Relaxed structures: Fm-3m Cu(100) on P21/c NdPO4(010)

13 cells of Cu(100) on 2 of NdPO4(010), with [01-2] along [001]; the film is strained by +2.3% and −1.4% in the plane and −0.5% along its normal. The learned potential PET-MAD placed the film on the substrate, for up to three pairs of terminations. DFT then relaxed up to 6 Å on each side of the interface, with the rest of the substrate held and the rest of the film rigid, and the same atoms of each slab alone.

The interface (91 Cu, 24 Nd, 96 O and 24 P atoms), relaxed in r2SCAN+rVV10:
235
Lattice="4.8125 6.5365 0 -7.9686 6.5365 0 0 0 48" pbc="T T F"
O -6.002 8.322 7.439
O 0.388 8.322 7.439
O -2.344 3.2 8.101
O -3.922 9.736 8.101
P -4.869 8.566 8.43
P 1.521 8.566 8.43
Nd -0.123 1.966 8.588
O -3.942 7.34 8.626
O 2.448 7.34 8.626
Nd -1.701 8.502 8.588
O -1.56 6.056 8.826
O -3.138 12.593 8.826
O 0.301 4.287 8.966
O -1.277 10.823 8.966
Nd -3.737 5.06 9.734
Nd 2.653 5.06 9.734
P -0.571 5.305 9.732
P -2.149 11.842 9.732
O -5.579 8.997 9.766
O 0.812 8.997 9.766
O -5.919 6.251 10.331
O 0.471 6.251 10.331
O -1.451 4.643 10.81
O -3.029 11.18 10.81
O -0.075 1.729 10.999
O -1.654 8.266 10.999
O -3.5 6.647 11.628
O 2.891 6.647 11.628
Nd -5.79 7.974 12.027
Nd 0.601 7.974 12.027
P -1.041 1.268 12.102
O -4.191 4.062 12.108
O 2.2 4.062 12.108
P -2.619 7.804 12.102
O -1.989 2.387 12.499
O -3.568 8.923 12.499
O -5.928 5.736 13.018
O 0.462 5.736 13.018
O -0.179 0.771 13.292
P -5.019 4.554 13.318
P 1.371 4.554 13.318
O -1.757 7.308 13.292
Nd -1.776 4.699 13.353
Nd -3.354 11.236 13.353
O 0.394 3.436 13.714
O -1.184 9.972 13.714
O -4.009 4.912 14.415
O 2.382 4.912 14.415
O -5.538 8.161 14.484
O 0.853 8.161 14.484
O -1.972 3.101 15.185
O -3.55 9.637 15.185
Nd 0.198 1.837 15.546
Nd -1.38 8.374 15.546
O -1.399 5.765 15.607
P -4.527 8.519 15.581
P 1.863 8.519 15.581
O -2.977 12.302 15.607
O -3.61 7.351 15.933
O 2.781 7.351 15.933
O 0.374 4.083 16.439
O -1.204 10.62 16.439
Nd -3.786 5.106 16.826
Nd 2.604 5.106 16.826
P -0.543 5.251 16.791
O -5.383 9.033 16.765
O 1.007 9.033 16.765
P -2.121 11.787 16.791
O -5.957 6.369 17.187
O 0.434 6.369 17.187
O -1.554 4.893 17.887
O -3.132 11.429 17.887
O -0.024 1.644 17.957
O -1.602 8.18 17.957
O -3.59 6.704 18.658
O 2.8 6.704 18.658
Nd -5.76 7.967 19.019
Nd 0.63 7.967 19.019
P -1.035 1.286 19.054
O -4.163 4.04 19.08
O 2.227 4.04 19.08
P -2.613 7.822 19.054
O -1.952 2.453 19.405
O -3.53 8.99 19.405
O -5.937 5.722 19.912
O 0.454 5.722 19.912
O -0.179 0.771 20.237
O -1.757 7.308 20.237
P -5.019 4.554 20.263
P 1.371 4.554 20.263
Nd -1.776 4.699 20.299
Nd -3.354 11.236 20.299
O 0.394 3.436 20.659
O -1.184 9.972 20.659
O -4.009 4.912 21.36
O 2.382 4.912 21.36
O -5.538 8.161 21.43
O 0.853 8.161 21.43
O -1.972 3.101 22.13
O -3.55 9.637 22.13
Nd 0.198 1.837 22.491
Nd -1.38 8.374 22.491
P -4.527 8.519 22.526
P 1.863 8.519 22.526
O -1.399 5.765 22.552
O -2.977 12.302 22.552
O -3.598 7.344 22.832
O 2.794 7.343 22.825
O -1.15 10.662 23.333
O 0.428 4.124 23.353
P -0.532 5.247 23.734
O -5.371 9.012 23.729
O 1.02 9.006 23.729
P -2.099 11.789 23.725
Nd -3.754 5.121 23.761
Nd 2.647 5.125 23.755
O -5.999 6.409 24.161
O 0.382 6.404 24.17
O -1.522 4.819 24.832
O -3.089 11.361 24.821
O -0.097 1.838 24.925
O -1.675 8.366 24.943
O -3.633 6.792 25.496
O 2.74 6.815 25.473
O -4.137 3.985 25.901
P -1.018 1.25 26.023
O 2.466 4.049 25.956
P -2.58 7.764 26.047
Nd -5.81 7.993 25.995
Nd 0.584 7.97 25.979
O -1.897 2.336 26.69
O -3.451 8.838 26.741
O -5.754 5.733 26.907
O 0.677 5.651 26.913
O -0.046 0.536 26.971
O -1.579 7.05 26.977
P 1.668 4.514 27.198
P -4.793 4.564 27.173
Nd -3.077 11.152 27.228
Nd -1.45 4.592 27.27
O 0.841 3.291 27.636
O -0.865 9.977 27.757
O -3.637 4.997 28.081
O 2.726 4.985 28.214
Cu 1.13 2.73 30.013
Cu -1.185 10.22 29.988
Cu -0.907 1.204 30.106
Cu -3.794 5.29 30.072
Cu 1.789 6.26 30.087
Cu -1.683 6.791 30.11
Cu -5.336 7.279 30.104
Cu 0.389 8.263 30.12
Cu -3.248 8.723 30.087
Cu -4.639 10.76 30.084
Cu -2.33 3.209 30.163
Cu -0.334 4.754 30.187
Cu -2.56 12.3 30.159
Cu -4.173 3.495 31.812
Cu 1.511 4.485 31.828
Cu -5.591 5.48 31.807
Cu 3.593 5.992 31.846
Cu -3.528 7.008 31.829
Cu -7.083 7.528 31.836
Cu 2.136 7.996 31.844
Cu -1.428 8.531 31.829
Cu -5.019 9.031 31.802
Cu -2.896 10.511 31.806
Cu -0.569 2.976 31.861
Cu -2.086 5.007 31.864
Cu 0.054 6.513 31.856
Cu -0.897 1.22 33.63
Cu 1.203 2.737 33.636
Cu -2.377 3.232 33.617
Cu -0.278 4.747 33.624
Cu -3.846 5.247 33.633
Cu 1.82 6.249 33.635
Cu -1.741 6.767 33.622
Cu -5.305 7.262 33.613
Cu 0.354 8.274 33.627
Cu -3.224 8.766 33.614
Cu -1.128 10.277 33.621
Cu -4.672 10.775 33.618
Cu -2.574 12.285 33.608
Cu -0.587 2.986 35.419
Cu -4.15 3.489 35.419
Cu 1.507 4.494 35.419
Cu -2.056 4.997 35.419
Cu -5.618 5.5 35.419
Cu 3.6 6.003 35.419
Cu 0.038 6.505 35.419
Cu -3.525 7.008 35.419
Cu -7.087 7.511 35.419
Cu 2.132 8.014 35.419
Cu -1.431 8.517 35.419
Cu -4.993 9.02 35.419
Cu -2.899 10.528 35.419
Cu -0.901 1.226 37.161
Cu 1.193 2.735 37.161
Cu -2.369 3.238 37.161
Cu -0.276 4.746 37.161
Cu -3.838 5.249 37.161
Cu 1.818 6.254 37.161
Cu -1.744 6.757 37.161
Cu -5.307 7.26 37.161
Cu 0.349 8.266 37.161
Cu -3.213 8.768 37.161
Cu -1.119 10.277 37.161
Cu -4.682 10.78 37.161
Cu -2.588 12.288 37.161
Cu -0.59 2.985 38.93
Cu -4.152 3.488 38.93
Cu 1.504 4.494 38.93
Cu -2.059 4.996 38.93
Cu -5.621 5.499 38.93
Cu 3.597 6.002 38.93
Cu 0.035 6.505 38.93
Cu -3.527 7.008 38.93
Cu -7.09 7.511 38.93
Cu 2.129 8.013 38.93
Cu -1.434 8.516 38.93
Cu -4.996 9.019 38.93
Cu -2.902 10.527 38.93
Cu -0.903 1.225 40.636
Cu 1.19 2.733 40.636
Cu -2.372 3.236 40.636
Cu -0.278 4.745 40.636
Cu -3.841 5.247 40.636
Cu 1.815 6.253 40.636
Cu -1.747 6.756 40.636
Cu -5.309 7.258 40.636
Cu 0.347 8.264 40.636
Cu -3.216 8.767 40.636
Cu -1.122 10.275 40.636
Cu -4.684 10.778 40.636
Cu -2.591 12.287 40.636

The slab of P21/c NdPO4(010) alone (24 Nd, 96 O and 24 P atoms), relaxed in r2SCAN+rVV10:
144
Lattice="4.8125 6.5365 0 -7.9686 6.5365 0 0 0 34.56" pbc="T T F"
O -6.002 8.322 6.796
O 0.388 8.322 6.796
O -2.344 3.2 7.458
O -3.922 9.736 7.458
P -4.869 8.566 7.787
P 1.521 8.566 7.787
Nd -0.123 1.966 7.945
Nd -1.701 8.502 7.945
O -3.942 7.34 7.983
O 2.448 7.34 7.983
O -1.56 6.056 8.182
O -3.138 12.593 8.182
O 0.301 4.287 8.323
O -1.277 10.823 8.323
Nd -3.737 5.06 9.091
Nd 2.653 5.06 9.091
P -0.571 5.305 9.089
O -5.579 8.997 9.122
O 0.812 8.997 9.122
P -2.149 11.842 9.089
O -5.919 6.251 9.687
O 0.471 6.251 9.687
O -1.451 4.643 10.167
O -3.029 11.18 10.167
O -0.075 1.729 10.355
O -1.654 8.266 10.355
O -3.5 6.647 10.984
O 2.891 6.647 10.984
Nd -5.79 7.974 11.384
Nd 0.601 7.974 11.384
P -1.041 1.268 11.459
O -4.191 4.062 11.465
O 2.2 4.062 11.465
P -2.619 7.804 11.459
O -1.989 2.387 11.856
O -3.568 8.923 11.856
O -5.928 5.736 12.374
O 0.462 5.736 12.374
O -0.179 0.771 12.649
O -1.757 7.308 12.649
P -5.019 4.554 12.675
P 1.371 4.554 12.675
Nd -1.776 4.699 12.71
Nd -3.354 11.236 12.71
O 0.394 3.436 13.071
O -1.184 9.972 13.071
O -4.009 4.912 13.772
O 2.382 4.912 13.772
O -5.538 8.161 13.841
O 0.853 8.161 13.841
O -1.972 3.101 14.542
O -3.55 9.637 14.542
Nd 0.198 1.837 14.903
Nd -1.38 8.374 14.903
P -4.527 8.519 14.938
P 1.863 8.519 14.938
O -1.399 5.765 14.964
O -2.977 12.302 14.964
O -3.61 7.351 15.29
O 2.781 7.351 15.29
O 0.374 4.083 15.796
O -1.204 10.62 15.796
P -0.543 5.251 16.147
O -5.383 9.033 16.121
O 1.007 9.033 16.121
P -2.121 11.787 16.147
Nd -3.786 5.106 16.183
Nd 2.604 5.106 16.183
O -5.957 6.369 16.543
O 0.434 6.369 16.543
O -1.554 4.893 17.244
O -3.132 11.429 17.244
O -0.024 1.644 17.314
O -1.602 8.18 17.314
O -3.59 6.704 18.015
O 2.8 6.704 18.015
P -1.035 1.286 18.41
O -4.163 4.04 18.436
O 2.227 4.04 18.436
P -2.613 7.822 18.41
Nd -5.76 7.967 18.375
Nd 0.63 7.967 18.375
O -1.952 2.453 18.762
O -3.53 8.99 18.762
O -5.937 5.722 19.268
O 0.454 5.722 19.268
O -0.179 0.771 19.594
P -5.019 4.554 19.62
P 1.371 4.554 19.62
O -1.757 7.308 19.594
Nd -1.776 4.699 19.655
Nd -3.354 11.236 19.655
O 0.394 3.436 20.016
O -1.184 9.972 20.016
O -4.009 4.912 20.717
O 2.382 4.912 20.717
O -5.538 8.161 20.786
O 0.853 8.161 20.786
O -1.972 3.101 21.487
O -3.55 9.637 21.487
Nd 0.198 1.837 21.848
Nd -1.38 8.374 21.848
O -1.399 5.765 21.909
P -4.527 8.519 21.883
P 1.863 8.519 21.883
O -2.977 12.302 21.909
O -3.6 7.341 22.181
O 2.79 7.341 22.181
O 0.432 4.125 22.68
O -1.146 10.662 22.68
Nd -3.76 5.115 23.127
Nd 2.63 5.115 23.127
P -0.525 5.241 23.076
O -5.374 9.001 23.087
O 1.017 9.001 23.087
P -2.103 11.777 23.076
O -6.018 6.385 23.566
O 0.373 6.385 23.566
O -1.518 4.781 24.164
O -3.096 11.317 24.164
O -0.102 1.852 24.298
O -1.68 8.388 24.298
O -3.636 6.806 24.819
O 2.754 6.806 24.819
O -4.013 4.052 25.294
O 2.378 4.053 25.295
P -1.003 1.221 25.389
P -2.581 7.758 25.389
Nd -5.809 7.996 25.364
Nd 0.582 7.996 25.364
O -1.876 2.273 26.117
O -3.454 8.809 26.117
O -0.003 0.478 26.295
O -1.581 7.014 26.294
Nd -1.437 4.572 26.501
O -5.623 5.736 26.471
O 0.767 5.736 26.472
Nd -3.016 11.109 26.501
P -4.686 4.505 26.639
P 1.705 4.505 26.639
O 0.744 3.348 26.986
O -0.835 9.885 26.987
O -3.522 4.745 27.597
O 2.869 4.745 27.598

The strained slab of Fm-3m Cu(100) alone (91 Cu atoms), relaxed in r2SCAN+rVV10:
91
Lattice="4.8125 6.5365 0 -7.9686 6.5365 0 0 0 24" pbc="T T F"
Cu -0.889 1.251 6.7
Cu 1.205 2.759 6.7
Cu -2.357 3.262 6.7
Cu -0.264 4.77 6.7
Cu -3.825 5.274 6.7
Cu 1.83 6.278 6.7
Cu -1.731 6.782 6.7
Cu -5.294 7.285 6.7
Cu 0.362 8.29 6.7
Cu -3.201 8.793 6.7
Cu -1.107 10.301 6.7
Cu -4.669 10.804 6.7
Cu -2.575 12.313 6.7
Cu -0.575 3.01 8.421
Cu -4.138 3.514 8.421
Cu 1.518 4.519 8.421
Cu -2.044 5.022 8.421
Cu -5.607 5.525 8.421
Cu 3.612 6.027 8.421
Cu 0.049 6.53 8.421
Cu -3.513 7.033 8.421
Cu -7.076 7.536 8.421
Cu 2.143 8.039 8.421
Cu -1.419 8.542 8.421
Cu -4.982 9.044 8.421
Cu -2.888 10.553 8.421
Cu -0.888 1.251 10.208
Cu 1.206 2.759 10.208
Cu -2.356 3.262 10.208
Cu -0.263 4.771 10.208
Cu -3.825 5.273 10.208
Cu 1.831 6.279 10.208
Cu -1.731 6.782 10.208
Cu -5.294 7.284 10.208
Cu 0.362 8.29 10.208
Cu -3.2 8.793 10.208
Cu -1.106 10.302 10.208
Cu -4.669 10.804 10.208
Cu -2.575 12.312 10.208
Cu -0.575 3.011 12.002
Cu -4.137 3.513 12.002
Cu 1.519 4.519 12.002
Cu -2.044 5.022 12.002
Cu -5.606 5.525 12.002
Cu 3.612 6.027 12.002
Cu 0.05 6.53 12.002
Cu -3.512 7.033 12.002
Cu -7.075 7.536 12.002
Cu 2.144 8.039 12.002
Cu -1.419 8.541 12.002
Cu -4.981 9.044 12.002
Cu -2.887 10.553 12.002
Cu -0.888 1.251 13.744
Cu 1.205 2.76 13.744
Cu -2.357 3.262 13.744
Cu -0.264 4.771 13.744
Cu -3.826 5.274 13.744
Cu 1.83 6.279 13.744
Cu -1.732 6.782 13.744
Cu -5.295 7.285 13.744
Cu 0.362 8.29 13.744
Cu -3.201 8.793 13.744
Cu -1.107 10.302 13.744
Cu -4.67 10.805 13.744
Cu -2.576 12.313 13.744
Cu -0.578 3.01 15.512
Cu -4.14 3.513 15.512
Cu 1.516 4.518 15.512
Cu -2.046 5.021 15.512
Cu -5.609 5.524 15.512
Cu 3.61 6.027 15.512
Cu 0.047 6.53 15.512
Cu -3.515 7.032 15.512
Cu -7.078 7.535 15.512
Cu 2.141 8.038 15.512
Cu -1.421 8.541 15.512
Cu -4.984 9.044 15.512
Cu -2.89 10.552 15.512
Cu -0.891 1.25 17.219
Cu 1.203 2.758 17.219
Cu -2.36 3.261 17.219
Cu -0.266 4.769 17.219
Cu -3.828 5.272 17.219
Cu 1.828 6.278 17.219
Cu -1.735 6.781 17.219
Cu -5.297 7.283 17.219
Cu 0.359 8.289 17.219
Cu -3.203 8.792 17.219
Cu -1.11 10.3 17.219
Cu -4.672 10.803 17.219
Cu -2.578 12.311 17.219
